Crystal record: Zr5Zn2C3 (R-3m)

This crystal was modelled from Zr5Ga2C3 (R-3m; itself a constructed crystal) by replacing Ga by Zn.

We optimised the atoms and lattice with plane-wave r2SCAN, keeping the symmetry. For comparison we relaxed it with the hybrid HSE06, PBEsol and the machine-learned potential PET-MAD-S 1.6.

Computing times, on virtual CPUs of a shared AMD EPYC server
Method | k-points | One run
r2SCAN | 10×10×10 | 2.1 min on 1 CPU
PBEsol | 10×10×10 | 66 s on 1 CPU
HSE06 | 10×10×10 | 56 s on 16 CPUs
PET-MAD-S 1.6 | n/a | under 1 s on 1 CPU
One run is the wall time to compute the 10-atom cell from scratch, at fixed geometry with those k-points, plus any analysis of its bands, orbitals and charges, which differs between methods.

The formation energy's elemental references include diamond-cubic C. HSE06 tends to make a metal's bands too wide and its moments too large, so a GGA is often nearer to measurement. The density of states is a broadened average over interpolated bands, and can be 20% or more from the value at the Fermi level itself.

The crystal is trigonal (R-3m). Its primitive cell in extended XYZ format, in Å:
10
Lattice="-1.6628 2.8801 0 1.6628 2.8801 0 -1.6628 -0.96 -17.0522" pbc="T T T"
C -1.663 0.96 -8.526
C -1.663 0.96 -15.634
C 0 3.84 -1.419
Zn 0 1.92 -12.115
Zn -1.663 2.88 -4.937
Zr 0 0 0
Zr 0 1.92 -7.25
Zr -1.663 2.88 -9.802
Zr 0 1.92 -2.609
Zr -1.663 2.88 -14.443

At 0 K, PBEsol finds no imaginary vibration at the zone centre.

Property | r2SCAN | HSE06 | PBEsol | PET-MAD-S 1.6
Formation energy (eV/atom) | −0.722 | −0.715 | −0.644 | −0.740
Volume per atom (Å³) | 16.33 | 16.37 | 15.89 | 16.11
Bulk modulus (GPa) | 126 | n/a | 126 | 125
Density of states at E_F (states/eV per atom) | 0.52 | 0.36 | 0.62 | n/a
Shear modulus (GPa) | 66 | n/a | n/a | 71
Debye temperature from elasticity (K) | 421 | n/a | n/a | 435
Highest phonon at Γ (cm⁻¹) | n/a | n/a | 593 | 552

It has no band gap in r2SCAN, and the states at the Fermi level are mainly Zr d. It has none in HSE06 either.